Relaxed structures from a DFT study of interstitial H near the interface of amorphous HfO2 on amorphous In2O3

They can include metastable forms and reference structures, such as a clean host or a free molecule. Learned potentials proposed many of the starting structures, and made any amorphous part.

A periodic cell (HHf40In52O158, net moment 1 μB), relaxed in r2SCAN:
251
Lattice="11 0 0 0 11 0 0 0 26.2338" pbc="T T T"
Hf 7.689 8.098 0.25
O 9.546 7.134 0.291
O 5.787 9.326 0.342
O 10.995 4.537 0.394
Hf 5.812 5.321 0.366
O 0.996 0.862 0.544
In 1.875 5.591 0.513
O 4.063 6.251 0.532
In 9.774 0.197 0.676
O 7.677 0.868 0.732
O 2.711 3.618 0.997
O 2.694 9.77 1.056
In 3.954 8.183 1.207
In 5.679 0.238 1.422
In 0.709 2.882 1.41
O 3.761 1.249 1.612
O 6.83 6.841 1.626
O 8.656 9.364 1.637
In 10.825 8.275 1.839
O 9.83 1.956 1.941
In 7.857 2.868 2.034
O 1.76 7.28 1.963
H 8.303 5.569 2.059
O 5.731 4.502 2.209
In 2.071 0.183 2.46
O 6.091 1.919 2.636
In 4.215 3.049 2.698
O 8.523 4.858 2.688
O 1.092 4.796 2.867
O 0.232 10.11 2.992
O 1.298 1.972 3.289
O 4.358 7.487 3.298
O 5.649 10.193 3.333
In 7.572 9.314 3.368
In 6.096 6.152 3.538
In 10.288 5.375 3.724
O 10.194 7.485 3.747
In 2.401 6.431 3.756
In 10.186 1.55 3.998
O 8.182 2.314 4.12
O 3.562 4.569 4.155
O 7.231 7.648 4.438
O 2.673 10.584 4.497
In 6.318 1.025 4.605
In 1.639 3.603 4.645
O 4.314 2.051 4.662
O 10.49 3.498 4.834
In 4.266 9.101 4.796
O 8.026 10.674 4.857
In 0.777 9.565 4.973
O 2.291 8.046 5.19
O 6.386 5.087 5.396
O 1.266 5.607 5.527
In 8.97 7.547 5.647
O 10.722 0.494 5.676
In 8.232 3.671 5.705
O 9.212 5.525 5.651
In 4.788 3.743 5.855
In 3.192 0.874 6.157
O 5.114 10.743 6.181
O 6.635 2.439 6.281
O 1.835 2.573 6.437
O 10.377 8.918 6.452
O 4.633 7.949 6.582
In 8.999 10.566 6.679
In 10.778 4.93 6.988
In 2.62 6.764 6.957
O 4.163 5.232 7.244
In 5.999 6.372 7.194
O 7.584 7.925 7.174
O 9.602 3.13 7.441
In 0.335 1.599 7.533
O 4.188 2.35 7.496
O 1.879 10.913 7.634
In 5.976 1.373 7.929
In 5.709 9.354 7.876
O 1.566 5.04 8.116
O 7.402 10.778 8.082
O 10.076 6.46 8.259
O 10.122 0.131 8.405
O 1.694 7.719 8.543
In 2.953 3.629 8.57
O 7.283 5.145 8.582
In 0.396 9.316 8.576
O 4.692 10.95 9.045
In 8.283 7.185 9.069
O 5.927 7.651 9.095
O 1.49 2.183 9.371
In 8.702 3.506 9.374
In 2.654 0.368 9.634
O 6.617 2.382 9.65
In 0.689 6.096 9.68
O 9.575 8.869 9.678
O 10.451 4.393 10.005
In 8.614 10.814 10
O 4.042 4.215 10.192
In 6.036 4.485 10.183
O 1.341 9.993 10.457
O 9.331 1.816 10.649
In 5.566 0.817 10.911
O 6.665 10.002 10.863
In 0.353 2.893 11.102
O 7.923 7.312 11.164
O 3.567 7.439 11.249
In 5.671 8.013 11.161
O 7.831 4.273 11.317
O 3.587 1.153 11.372
O 0.466 7.154 11.435
O 1.676 4.72 11.556
O 5.734 5.911 11.731
In 9.695 8.274 11.795
In 1.996 8.608 11.867
In 3.654 5.428 11.966
O 9.034 10.286 12.06
In 8.276 2.593 12.445
O 6.736 1.187 12.535
In 7.662 5.886 12.739
O 0.949 1.592 12.751
O 10.227 3.683 12.89
In 0.217 5.514 12.931
In 3.022 2.27 13.068
O 4.464 3.711 13.124
O 5.833 8.658 13.202
In 7.197 10.243 13.226
In 10.499 0.004 13.311
O 0.203 9.049 13.291
O 9.499 6.803 13.398
O 3.121 9.082 13.558
O 9.265 1.565 14.027
O 7.203 3.498 14.185
O 1.611 3.915 14.237
O 3.971 6.094 14.165
O 3.643 1.027 14.617
Hf 0.116 2.658 14.615
O 6.712 6.033 14.584
O 0.774 6.432 14.737
Hf 4.521 8.099 14.721
O 8.729 9.287 14.684
Hf 5.4 4.33 14.808
In 2.239 10.442 14.827
O 0.492 0.548 15.145
Hf 10.435 8.033 15.118
O 6.886 0.354 15.158
Hf 2.425 5.51 15.522
Hf 7.929 2.209 15.618
O 9.68 3.644 15.659
O 1.192 8.834 15.717
O 3.593 3.867 15.944
O 6.164 8.433 15.862
O 3.853 9.76 16.086
Hf 4.921 0.625 16.197
O 5.893 2.608 16.267
O 9.228 6.543 16.27
O 3.335 7.185 16.339
Hf 7.144 6.843 16.45
Hf 8.074 10.076 16.484
O 9.126 0.837 16.602
O 0.883 2.448 16.618
O 5.696 5.367 16.715
O 10.048 9.394 16.904
Hf 9.391 4.747 17.289
Hf 0.075 0.758 17.401
O 1.724 5.06 17.37
Hf 2.26 8.524 17.379
O 8.034 3.239 17.477
O 6.242 10.72 17.488
O 3.656 1.173 17.635
Hf 2.564 3.129 17.648
O 7.847 8.374 17.766
O 1.514 10.418 17.877
Hf 6.233 3.987 18.001
O 0.648 7.487 18.129
O 7.644 5.619 18.25
O 4.394 3.438 18.567
O 10.597 4.446 18.794
Hf 9.904 8.614 18.802
O 8.474 10.379 18.834
O 1.489 1.67 18.964
O 10.071 1.545 19.055
Hf 6.568 9.671 19.126
O 3.169 9.048 19.188
Hf 2.916 0.153 19.363
Hf 1.198 5.819 19.361
O 5.836 7.833 19.357
O 2.124 3.889 19.641
O 3.134 6.272 19.562
O 9.055 7.182 19.911
O 4.96 10.718 19.915
Hf 0.228 2.916 20.135
O 6.139 4.442 20.092
Hf 7.144 6.385 20.207
O 10.493 9.88 20.251
Hf 8.94 0.577 20.445
Hf 4.093 3.654 20.535
Hf 4.019 7.674 20.49
O 7.205 1.777 20.618
O 0.506 7.395 20.648
O 3.659 1.688 20.806
O 7.178 10.22 21.077
O 0.276 4.883 21.191
O 1.921 10.735 21.21
O 8.427 5.112 21.292
O 9.576 2.462 21.369
Hf 5.623 0.754 21.541
O 5.468 6.635 21.47
Hf 0.838 9.076 21.716
Hf 7.442 3.475 21.847
Hf 9.905 6.501 21.836
O 1.084 2.44 21.994
O 3.192 4.696 21.987
O 7.791 7.564 22.009
O 2.783 8.073 22.031
O 5.372 2.827 22.167
O 9.326 0.089 22.398
O 10.011 8.489 22.639
O 4.263 10.885 22.736
Hf 2.477 1.046 22.8
Hf 8.053 9.517 22.896
Hf 1.324 4.407 23.011
O 6.44 4.78 23.197
O 0.689 6.433 23.179
Hf 10.218 1.758 23.306
Hf 6.42 6.805 23.352
O 6.79 0.312 23.552
O 8.203 2.785 23.552
Hf 4.429 4.379 23.64
O 6.136 8.834 23.622
O 0.813 0.57 23.835
O 2.984 2.8 23.811
O 1.148 9.009 23.817
O 9.268 6.232 23.904
O 4.5 6.438 23.886
O 10.766 3.618 24.01
Hf 2.589 7.283 23.977
O 2.5 5.188 24.525
Hf 4.998 10.257 24.545
Hf 10.466 7.83 24.695
O 3.135 0.418 24.829
O 8.567 8.949 24.8
O 3.49 8.863 24.983
O 9.337 1.121 25.054
Hf 7.388 1.72 25.094
In 9.408 4.694 25.315
O 6.867 6.564 25.361
O 5.022 3.792 25.5
Hf 1.7 10.16 25.497
O 5.458 1.027 25.618
O 1.265 7.289 25.607
In 3.545 2.203 25.882
O 7.729 3.688 26.214
O 10.854 9.48 26.214

A periodic cell (HHf40In52O158, charge -1), relaxed in r2SCAN:
251
Lattice="11 0 0 0 11 0 0 0 26.2338" pbc="T T T"
O 9.543 7.123 0.285
Hf 7.686 8.097 0.255
O 5.786 9.323 0.321
O 10.994 4.529 0.38
Hf 5.804 5.326 0.364
O 0.991 0.86 0.534
In 1.872 5.583 0.528
O 4.059 6.251 0.526
In 9.777 0.19 0.696
O 7.679 0.851 0.728
O 2.71 3.61 0.988
O 2.693 9.778 1.044
In 3.942 8.181 1.222
In 5.685 0.23 1.426
In 0.702 2.875 1.403
O 3.767 1.246 1.609
O 6.818 6.843 1.617
O 8.655 9.356 1.632
In 10.829 8.273 1.836
O 9.818 1.961 1.948
In 7.851 2.889 2.039
H 8.312 5.595 2.022
O 1.777 7.291 1.951
O 5.753 4.497 2.201
In 2.071 0.186 2.46
O 6.101 1.913 2.636
O 8.539 4.879 2.642
In 4.229 3.048 2.693
O 1.097 4.804 2.842
O 0.226 10.117 2.963
O 1.285 1.974 3.278
O 4.362 7.492 3.295
O 5.651 10.191 3.33
In 7.585 9.331 3.383
In 6.096 6.16 3.543
In 10.288 5.38 3.699
O 10.226 7.494 3.748
In 2.407 6.443 3.751
In 10.168 1.583 4.018
O 8.18 2.383 4.132
O 3.579 4.578 4.134
O 7.256 7.647 4.426
O 2.662 10.599 4.493
In 6.311 1.037 4.614
In 1.67 3.6 4.619
O 4.307 2.058 4.661
In 4.258 9.113 4.796
O 8.042 10.727 4.837
O 10.532 3.524 4.857
In 0.759 9.569 4.952
O 2.285 8.065 5.176
O 6.369 5.097 5.408
O 1.305 5.613 5.508
O 9.202 5.528 5.603
O 10.722 0.509 5.68
In 8.187 3.703 5.745
In 8.978 7.549 5.668
In 4.771 3.746 5.865
In 3.186 0.879 6.165
O 5.105 10.743 6.181
O 6.615 2.438 6.296
O 1.839 2.591 6.433
O 10.372 8.939 6.456
O 4.613 7.952 6.589
In 8.988 10.582 6.679
In 10.796 4.898 6.9
In 2.618 6.78 6.941
In 5.978 6.378 7.205
O 7.559 7.943 7.166
O 4.141 5.234 7.25
In 0.331 1.621 7.533
O 4.178 2.354 7.516
O 9.602 3.149 7.465
O 1.876 10.937 7.656
In 5.696 9.366 7.875
In 5.972 1.389 7.962
O 1.528 5.047 8.115
O 7.397 10.784 8.1
O 10 6.411 8.177
O 10.112 0.152 8.413
O 1.659 7.74 8.509
In 2.94 3.655 8.572
O 7.278 5.148 8.594
In 0.413 9.379 8.558
In 8.256 7.206 9.059
O 5.927 7.662 9.103
O 4.689 10.954 9.07
O 1.475 2.204 9.379
In 8.746 3.57 9.402
In 0.588 6.175 9.581
In 2.657 0.399 9.654
O 6.604 2.38 9.692
O 9.604 8.852 9.67
In 8.617 10.822 10.003
O 10.461 4.473 10.139
O 4.04 4.252 10.182
In 6.04 4.472 10.193
O 1.352 9.998 10.465
O 9.349 1.843 10.657
In 5.555 0.829 10.941
O 6.659 10.005 10.897
In 0.363 2.879 11.125
O 7.937 7.321 11.165
In 5.673 8.016 11.168
O 7.835 4.274 11.34
O 3.577 7.43 11.253
O 3.576 1.186 11.398
O 0.513 7.098 11.428
O 1.759 4.54 11.734
O 5.747 5.914 11.737
In 9.728 8.257 11.777
In 2.009 8.6 11.858
In 3.672 5.424 11.973
O 9.049 10.271 12.051
In 8.287 2.589 12.459
O 6.751 1.182 12.552
In 7.671 5.897 12.739
O 0.933 1.563 12.783
O 10.227 3.66 12.938
In 0.228 5.481 12.91
In 2.986 2.334 13.077
O 4.501 3.704 13.139
O 5.842 8.639 13.22
In 7.205 10.23 13.214
O 0.212 9.026 13.28
In 10.496 10.983 13.323
O 9.52 6.794 13.39
O 3.128 9.074 13.558
O 9.252 1.535 14.046
O 7.214 3.482 14.21
O 3.978 6.085 14.179
O 1.618 3.861 14.33
O 3.633 1.044 14.62
Hf 0.109 2.626 14.643
O 6.731 6.019 14.593
O 0.786 6.408 14.725
Hf 4.522 8.089 14.726
O 8.74 9.269 14.687
Hf 5.416 4.318 14.817
In 2.245 10.444 14.814
Hf 10.447 8.005 15.108
O 6.881 0.331 15.165
O 0.483 0.517 15.172
Hf 2.432 5.491 15.529
Hf 7.926 2.187 15.632
O 9.673 3.614 15.686
O 1.198 8.821 15.707
O 6.165 8.415 15.877
O 3.615 3.861 15.969
O 3.853 9.752 16.08
Hf 4.918 0.616 16.188
O 5.895 2.59 16.28
O 9.239 6.524 16.274
O 3.34 7.171 16.351
Hf 7.152 6.828 16.455
Hf 8.075 10.055 16.484
O 9.119 0.815 16.617
O 0.875 2.416 16.652
O 5.704 5.359 16.728
O 10.057 9.387 16.913
Hf 9.388 4.728 17.301
Hf 0.068 0.724 17.413
O 1.724 5.042 17.375
Hf 2.26 8.512 17.374
O 8.03 3.219 17.498
O 6.239 10.703 17.491
O 3.656 1.154 17.638
Hf 2.566 3.107 17.651
O 7.857 8.358 17.769
O 1.519 10.399 17.887
Hf 6.232 3.972 18.009
O 0.653 7.47 18.126
O 7.649 5.605 18.259
O 4.398 3.41 18.578
O 10.6 4.431 18.802
Hf 9.909 8.598 18.803
O 8.475 10.364 18.84
O 1.495 1.644 18.987
O 10.07 1.531 19.061
Hf 6.569 9.659 19.125
O 3.178 9.03 19.185
Hf 2.921 0.135 19.367
Hf 1.204 5.802 19.36
O 5.841 7.818 19.356
O 2.128 3.872 19.641
O 3.14 6.253 19.565
O 9.057 7.167 19.913
O 4.964 10.702 19.924
Hf 0.234 2.898 20.138
O 6.139 4.429 20.098
Hf 7.146 6.372 20.212
O 10.499 9.868 20.249
Hf 8.94 0.564 20.449
Hf 4.097 3.634 20.541
Hf 4.021 7.658 20.49
O 7.207 1.764 20.62
O 0.509 7.382 20.642
O 3.662 1.671 20.816
O 7.182 10.207 21.078
O 0.283 4.869 21.191
O 1.926 10.715 21.214
O 8.432 5.096 21.291
O 9.58 2.448 21.372
O 5.47 6.624 21.471
Hf 5.63 0.736 21.553
Hf 0.842 9.06 21.717
Hf 7.446 3.461 21.849
Hf 9.909 6.486 21.835
O 1.089 2.426 21.994
O 3.195 4.685 21.985
O 7.792 7.55 22.008
O 2.784 8.056 22.029
O 5.376 2.811 22.172
O 9.33 0.074 22.399
O 10.012 8.475 22.634
O 4.265 10.868 22.737
Hf 2.485 1.033 22.8
Hf 8.054 9.505 22.895
Hf 1.328 4.394 23.012
O 6.442 4.771 23.192
O 0.692 6.42 23.174
Hf 10.22 1.744 23.311
Hf 6.424 6.796 23.355
O 6.791 0.299 23.547
O 8.206 2.768 23.55
Hf 4.431 4.37 23.641
O 6.133 8.823 23.613
O 0.817 0.558 23.833
O 2.987 2.79 23.807
O 1.148 8.996 23.814
O 9.27 6.219 23.897
O 4.503 6.428 23.887
O 10.766 3.607 24.004
Hf 2.588 7.271 23.98
O 2.504 5.177 24.52
Hf 5 10.242 24.554
Hf 10.464 7.82 24.696
O 3.139 0.412 24.825
O 8.562 8.934 24.793
O 3.486 8.854 24.976
O 9.344 1.108 25.057
Hf 7.394 1.711 25.103
In 9.404 4.685 25.311
O 6.875 6.552 25.357
O 5.023 3.789 25.498
Hf 1.695 10.159 25.492
O 5.461 1.022 25.613
O 1.26 7.268 25.602
In 3.549 2.195 25.883
O 7.733 3.666 26.199
O 10.851 9.471 26.201

A periodic cell (HHf40In52O158, charge -1), relaxed in r2SCAN:
251
Lattice="11 0 0 0 11 0 0 0 26.2338" pbc="T T T"
O 9.482 7.104 0.231
Hf 7.689 8.084 0.215
O 5.737 9.428 0.233
Hf 5.493 5.496 0.278
O 10.914 4.516 0.357
O 0.975 0.842 0.529
O 3.778 6.403 0.529
In 9.777 0.207 0.596
O 7.689 0.637 0.571
In 1.706 5.646 0.63
O 2.636 3.634 0.961
O 2.671 9.729 1.062
In 4.146 8.297 1.302
In 5.709 0.281 1.355
In 0.656 2.872 1.38
O 3.749 1.248 1.592
O 6.373 7.182 1.583
O 8.663 9.255 1.647
O 9.749 1.97 1.869
In 10.703 8.356 1.922
In 7.841 3.081 2.011
O 5.647 4.516 1.981
O 1.48 7.283 2.024
In 2.056 0.178 2.441
O 6.145 1.964 2.485
In 4.238 3.038 2.633
O 8.242 5.005 2.767
O 0.908 4.807 2.856
O 0.177 10.215 3.073
O 1.236 1.957 3.248
O 4.047 7.72 3.31
In 7.522 9.23 3.337
O 5.684 10.241 3.291
In 6.472 6.01 3.393
In 10.064 5.38 3.624
In 2.258 6.561 3.792
O 10.149 7.507 3.81
In 10.102 1.446 3.896
O 8.139 2.369 4.048
O 3.383 4.428 4.023
In 6.487 1.023 4.513
O 7.275 7.614 4.482
O 2.686 10.697 4.513
In 1.505 3.605 4.587
H 5.202 5.804 4.582
O 4.606 2.091 4.67
O 8.229 10.648 4.653
O 10.409 3.441 4.8
In 4.218 9.137 4.837
In 0.763 9.74 5.081
O 2.186 8.174 5.32
O 1.386 5.629 5.552
O 10.726 0.635 5.698
In 4.695 3.954 5.675
O 9.268 5.555 5.664
In 9.016 7.605 5.696
In 8.418 3.514 5.814
In 3.325 0.963 6.131
O 6.632 4.557 6.063
O 5.151 10.704 6.173
O 7.506 1.655 6.45
O 1.957 2.65 6.422
O 10.294 9.088 6.502
O 4.638 7.935 6.608
In 8.884 10.859 6.657
In 10.846 5.077 6.969
In 2.665 6.864 6.996
O 4.134 5.292 7.223
In 6.064 6.284 7.231
O 7.566 7.83 7.193
O 4.402 2.461 7.376
In 0.41 1.666 7.522
O 9.813 3.252 7.555
O 1.924 10.99 7.59
In 6.082 1.358 7.902
In 5.696 9.315 7.889
O 1.594 5.086 8.161
O 7.401 10.607 8.215
O 10.111 6.539 8.286
O 10.123 0.227 8.403
In 3.039 3.671 8.463
In 0.338 9.374 8.534
O 1.688 7.805 8.56
O 7.382 5.194 8.772
O 4.702 0.005 9.016
In 8.291 7.228 9.104
O 5.914 7.63 9.121
O 1.56 2.246 9.352
In 8.788 3.615 9.431
In 2.666 0.395 9.616
O 6.65 2.367 9.657
In 0.721 6.165 9.686
O 9.595 8.902 9.713
In 8.643 10.847 10.004
O 4.064 4.225 10.152
In 6.061 4.442 10.24
O 10.47 4.526 10.192
O 1.342 10.031 10.435
O 9.38 1.871 10.654
In 5.57 0.835 10.9
O 6.623 9.999 10.939
In 0.411 2.919 11.103
O 3.565 7.439 11.233
O 7.932 7.356 11.199
In 5.666 8.014 11.175
O 3.59 1.153 11.375
O 7.842 4.272 11.389
O 0.5 7.173 11.459
O 1.731 4.696 11.619
O 5.744 5.915 11.746
In 9.716 8.296 11.812
In 2.014 8.641 11.84
In 3.678 5.428 11.963
O 9.039 10.315 12.052
O 6.751 1.204 12.523
In 8.309 2.587 12.466
O 0.962 1.586 12.741
In 7.671 5.914 12.749
O 10.256 3.673 12.927
In 0.22 5.512 12.908
In 3.031 2.277 13.077
O 4.5 3.695 13.108
O 5.844 8.623 13.228
In 7.183 10.242 13.201
In 10.513 0.01 13.304
O 0.217 9.062 13.288
O 9.52 6.806 13.399
O 3.133 9.075 13.544
O 9.278 1.549 14.038
O 7.215 3.469 14.213
O 3.981 6.078 14.162
O 1.649 3.87 14.253
O 3.653 1.007 14.607
Hf 0.13 2.647 14.62
O 6.727 6.007 14.59
O 0.782 6.401 14.731
Hf 4.522 8.084 14.725
O 8.733 9.261 14.666
Hf 5.417 4.305 14.807
In 2.247 10.421 14.823
O 6.892 0.328 15.144
O 0.508 0.534 15.141
Hf 10.44 8.012 15.119
Hf 2.437 5.486 15.513
Hf 7.937 2.18 15.631
O 9.687 3.617 15.672
O 1.206 8.807 15.708
O 3.614 3.844 15.937
O 6.162 8.405 15.872
O 3.857 9.737 16.081
Hf 4.925 0.608 16.191
O 5.9 2.575 16.274
O 9.23 6.522 16.263
O 3.344 7.16 16.34
Hf 7.146 6.817 16.455
Hf 8.076 10.041 16.469
O 9.136 0.796 16.591
O 0.891 2.43 16.619
O 5.7 5.339 16.713
O 10.046 9.344 16.885
Hf 9.387 4.729 17.288
Hf 0.088 0.736 17.39
O 1.741 5.038 17.359
Hf 2.267 8.495 17.381
O 8.039 3.21 17.486
O 6.248 10.699 17.473
O 3.652 1.144 17.621
Hf 2.574 3.103 17.637
O 7.839 8.345 17.761
O 1.515 10.387 17.867
Hf 6.238 3.962 18.003
O 0.652 7.459 18.116
O 7.644 5.596 18.249
O 4.402 3.403 18.554
O 10.608 4.429 18.772
Hf 9.91 8.59 18.798
O 8.476 10.35 18.805
O 10.075 1.524 19.022
O 1.493 1.64 18.952
Hf 6.564 9.641 19.108
O 3.161 9.014 19.197
Hf 2.915 0.121 19.363
Hf 1.206 5.8 19.354
O 5.824 7.805 19.366
O 2.128 3.865 19.617
O 3.14 6.255 19.558
O 9.051 7.159 19.89
O 4.955 10.686 19.897
Hf 0.231 2.895 20.108
O 6.123 4.439 20.08
Hf 7.13 6.372 20.213
O 10.492 9.864 20.235
Hf 8.932 0.561 20.409
Hf 4.088 3.621 20.518
Hf 4.014 7.644 20.517
O 7.189 1.753 20.567
O 0.504 7.388 20.633
O 3.647 1.66 20.781
O 7.175 10.196 21.039
O 0.282 4.877 21.155
O 1.916 10.702 21.195
O 9.57 2.45 21.309
O 8.424 5.093 21.27
Hf 5.62 0.726 21.529
O 5.462 6.619 21.514
Hf 0.834 9.055 21.725
Hf 7.438 3.445 21.806
Hf 9.892 6.489 21.816
O 3.193 4.693 21.947
O 1.076 2.425 21.964
O 7.781 7.558 21.969
O 5.365 2.801 22.131
O 2.772 8.015 22.057
O 9.309 0.078 22.354
O 9.992 8.484 22.622
O 4.235 10.871 22.705
Hf 2.468 1.029 22.788
Hf 8.028 9.513 22.866
Hf 1.308 4.406 22.99
O 6.448 4.742 23.168
O 0.618 6.411 23.184
Hf 10.218 1.749 23.255
Hf 6.496 6.759 23.378
O 6.759 0.268 23.481
O 8.194 2.711 23.47
Hf 4.424 4.368 23.595
O 6.126 8.787 23.616
O 0.805 0.541 23.791
O 2.976 2.788 23.775
O 1.128 8.977 23.818
O 9.162 6.236 23.853
O 10.729 3.625 23.954
O 4.574 6.396 24.019
Hf 2.595 7.259 24.026
O 2.494 5.184 24.453
Hf 4.996 10.259 24.523
Hf 10.438 7.815 24.681
O 3.116 0.414 24.831
O 8.531 8.95 24.778
O 3.474 8.878 24.937
O 9.376 1.105 24.981
Hf 7.411 1.692 25.074
In 9.348 4.697 25.269
O 6.901 6.483 25.405
O 5.442 1.097 25.544
O 4.939 3.853 25.482
Hf 1.709 10.119 25.502
O 1.218 7.261 25.584
In 3.512 2.223 25.857
O 7.823 3.506 26.12
O 10.836 9.46 26.215

A periodic cell (HHf40In52O158, charge -1), relaxed in r2SCAN:
251
Lattice="11 0 0 0 11 0 0 0 26.2338" pbc="T T T"
Hf 5.498 5.496 0.239
O 9.501 7.105 0.217
Hf 7.706 8.089 0.194
O 5.755 9.438 0.223
O 10.934 4.506 0.32
O 0.981 0.844 0.54
O 3.788 6.402 0.52
In 9.794 0.208 0.609
O 7.701 0.629 0.574
In 1.728 5.626 0.568
O 2.642 3.626 0.967
O 2.682 9.709 1.069
In 4.18 8.293 1.29
In 5.716 0.288 1.351
In 0.646 2.882 1.401
O 6.359 7.2 1.546
O 3.756 1.247 1.597
O 8.681 9.249 1.629
O 9.736 1.977 1.895
In 10.717 8.328 1.901
In 7.837 3.113 2.004
O 5.663 4.524 1.951
O 1.47 7.213 2.01
In 2.056 0.173 2.436
O 6.157 1.972 2.483
In 4.251 3.055 2.614
O 8.254 5.05 2.71
O 0.859 4.73 2.847
O 0.197 10.173 3.041
O 1.209 1.932 3.266
In 6.481 6.054 3.341
O 4.087 7.698 3.302
In 7.555 9.279 3.322
O 5.698 10.256 3.289
In 10.057 5.382 3.62
In 2.294 6.539 3.763
O 10.145 7.508 3.806
In 10.067 1.483 3.931
O 3.386 4.45 4.002
O 8.121 2.456 4.07
In 6.484 1.054 4.507
O 7.262 7.661 4.454
O 2.686 10.694 4.513
In 1.518 3.587 4.57
H 5.312 5.706 4.591
O 8.267 10.723 4.607
O 4.595 2.107 4.659
In 4.227 9.138 4.821
O 10.428 3.449 4.909
In 0.748 9.72 5.047
O 2.189 8.169 5.274
O 1.385 5.631 5.509
O 9.217 5.555 5.629
O 10.727 0.63 5.701
In 4.69 3.953 5.678
In 8.991 7.603 5.685
In 8.385 3.525 5.874
In 3.323 0.959 6.13
O 6.598 4.511 6.22
O 5.149 10.704 6.159
O 1.96 2.653 6.418
O 7.493 1.642 6.453
O 10.274 9.09 6.484
O 4.623 7.937 6.604
In 8.877 10.86 6.65
In 10.845 5.036 6.877
In 2.649 6.867 6.949
O 4.092 5.299 7.199
O 7.538 7.836 7.176
In 6.03 6.281 7.285
O 4.386 2.453 7.383
In 0.402 1.684 7.514
O 9.807 3.27 7.609
O 1.912 10.998 7.599
In 6.08 1.374 7.931
In 5.681 9.329 7.877
O 1.552 5.084 8.136
O 10.024 6.442 8.234
O 7.405 10.603 8.218
O 10.114 0.243 8.4
In 3.021 3.688 8.458
O 1.64 7.821 8.479
In 0.366 9.447 8.506
O 7.391 5.214 8.829
O 4.699 10.995 9.016
In 8.267 7.264 9.09
O 5.908 7.644 9.115
O 1.546 2.251 9.343
In 8.886 3.753 9.491
In 2.678 0.414 9.621
In 0.644 6.249 9.575
O 6.593 2.34 9.711
O 9.641 8.881 9.687
In 8.65 10.855 10.003
O 4.069 4.309 10.104
In 6.075 4.396 10.267
O 10.567 4.598 10.355
O 1.378 10.012 10.415
O 9.397 1.915 10.636
In 5.549 0.828 10.935
O 6.616 9.995 10.938
In 0.425 2.843 11.133
O 3.578 7.421 11.226
O 7.957 7.373 11.191
In 5.673 8.008 11.174
O 3.573 1.2 11.376
O 7.872 4.273 11.409
O 0.582 7.099 11.444
O 5.772 5.913 11.739
O 1.87 4.394 11.846
In 9.77 8.27 11.784
In 2.038 8.633 11.84
In 3.708 5.422 11.962
O 9.066 10.296 12.021
O 6.785 1.182 12.522
In 8.327 2.575 12.48
In 7.688 5.934 12.746
O 0.941 1.519 12.789
In 0.247 5.444 12.857
O 10.267 3.626 12.965
In 2.98 2.379 13.065
O 4.563 3.687 13.103
O 5.87 8.598 13.225
In 7.205 10.222 13.186
O 0.248 9.025 13.254
O 9.557 6.785 13.369
In 10.471 10.944 13.384
O 3.166 9.082 13.53
O 9.261 1.512 14.058
O 7.234 3.444 14.228
O 3.992 6.074 14.157
O 1.642 3.818 14.376
O 3.647 1.046 14.591
O 6.751 5.989 14.589
O 8.792 9.285 14.632
Hf 0.125 2.6 14.653
O 0.812 6.378 14.683
Hf 4.539 8.079 14.724
Hf 5.442 4.288 14.808
In 2.269 10.439 14.795
O 6.892 0.3 15.139
Hf 10.474 7.969 15.099
O 0.504 0.494 15.187
Hf 2.454 5.472 15.513
Hf 7.939 2.154 15.648
O 9.679 3.578 15.692
O 1.226 8.796 15.68
O 6.203 8.397 15.852
O 3.647 3.844 15.951
O 3.874 9.735 16.056
Hf 4.927 0.606 16.168
O 5.91 2.558 16.282
O 9.246 6.497 16.251
O 3.368 7.155 16.341
Hf 7.164 6.796 16.454
Hf 8.081 10.013 16.458
O 9.135 0.765 16.604
O 0.879 2.401 16.66
O 5.719 5.332 16.718
O 10.053 9.306 16.875
Hf 9.393 4.704 17.295
Hf 0.088 0.704 17.409
O 1.753 5.026 17.358
Hf 2.275 8.487 17.365
O 8.042 3.188 17.51
O 6.252 10.685 17.465
O 3.652 1.128 17.61
Hf 2.583 3.084 17.63
O 7.848 8.325 17.762
O 1.526 10.365 17.871
Hf 6.244 3.948 18.006
O 0.671 7.442 18.104
O 7.661 5.582 18.25
O 4.412 3.377 18.557
O 10.62 4.418 18.776
Hf 9.922 8.572 18.791
O 8.487 10.33 18.804
O 10.075 1.518 19.026
O 1.501 1.613 18.973
Hf 6.572 9.633 19.099
O 3.176 8.99 19.187
Hf 1.222 5.784 19.345
Hf 2.926 0.105 19.358
O 5.836 7.794 19.366
O 2.136 3.846 19.611
O 3.162 6.218 19.566
O 9.071 7.138 19.885
O 4.963 10.676 19.893
Hf 0.241 2.88 20.108
O 6.13 4.432 20.079
Hf 7.144 6.362 20.205
O 10.51 9.853 20.222
Hf 8.935 0.554 20.406
Hf 4.091 3.616 20.513
Hf 4.028 7.625 20.508
O 7.195 1.746 20.564
O 0.523 7.374 20.623
O 3.66 1.65 20.78
O 7.18 10.192 21.034
O 0.296 4.867 21.156
O 1.933 10.688 21.195
O 9.575 2.443 21.31
O 8.431 5.085 21.273
Hf 5.622 0.721 21.521
O 5.475 6.603 21.516
Hf 0.848 9.043 21.711
Hf 7.449 3.434 21.804
Hf 9.908 6.478 21.807
O 1.085 2.413 21.965
O 3.198 4.685 21.954
O 7.791 7.557 21.955
O 5.371 2.796 22.13
O 2.791 8 22.051
O 9.319 0.068 22.349
O 10.007 8.476 22.61
O 4.246 10.865 22.705
Hf 2.474 1.017 22.789
Hf 8.036 9.506 22.855
Hf 1.315 4.397 22.989
O 6.464 4.726 23.176
O 0.627 6.404 23.186
Hf 10.226 1.738 23.255
Hf 6.52 6.745 23.367
O 6.769 0.254 23.483
O 8.2 2.692 23.465
Hf 4.439 4.349 23.588
O 6.142 8.771 23.621
O 0.814 0.535 23.795
O 2.979 2.779 23.777
O 9.166 6.237 23.839
O 1.149 8.975 23.802
O 10.727 3.622 23.938
O 4.598 6.373 24.036
Hf 2.617 7.255 24.016
O 2.498 5.18 24.463
Hf 5.014 10.256 24.519
Hf 10.454 7.815 24.664
O 3.126 0.4 24.835
O 8.551 8.951 24.766
O 3.494 8.868 24.931
O 9.391 1.103 24.988
Hf 7.424 1.682 25.075
In 9.35 4.696 25.255
O 6.933 6.473 25.396
O 5.45 1.096 25.542
O 4.936 3.838 25.478
Hf 1.723 10.097 25.502
O 1.24 7.283 25.574
In 3.506 2.211 25.857
O 7.83 3.502 26.109
O 10.849 9.459 26.204
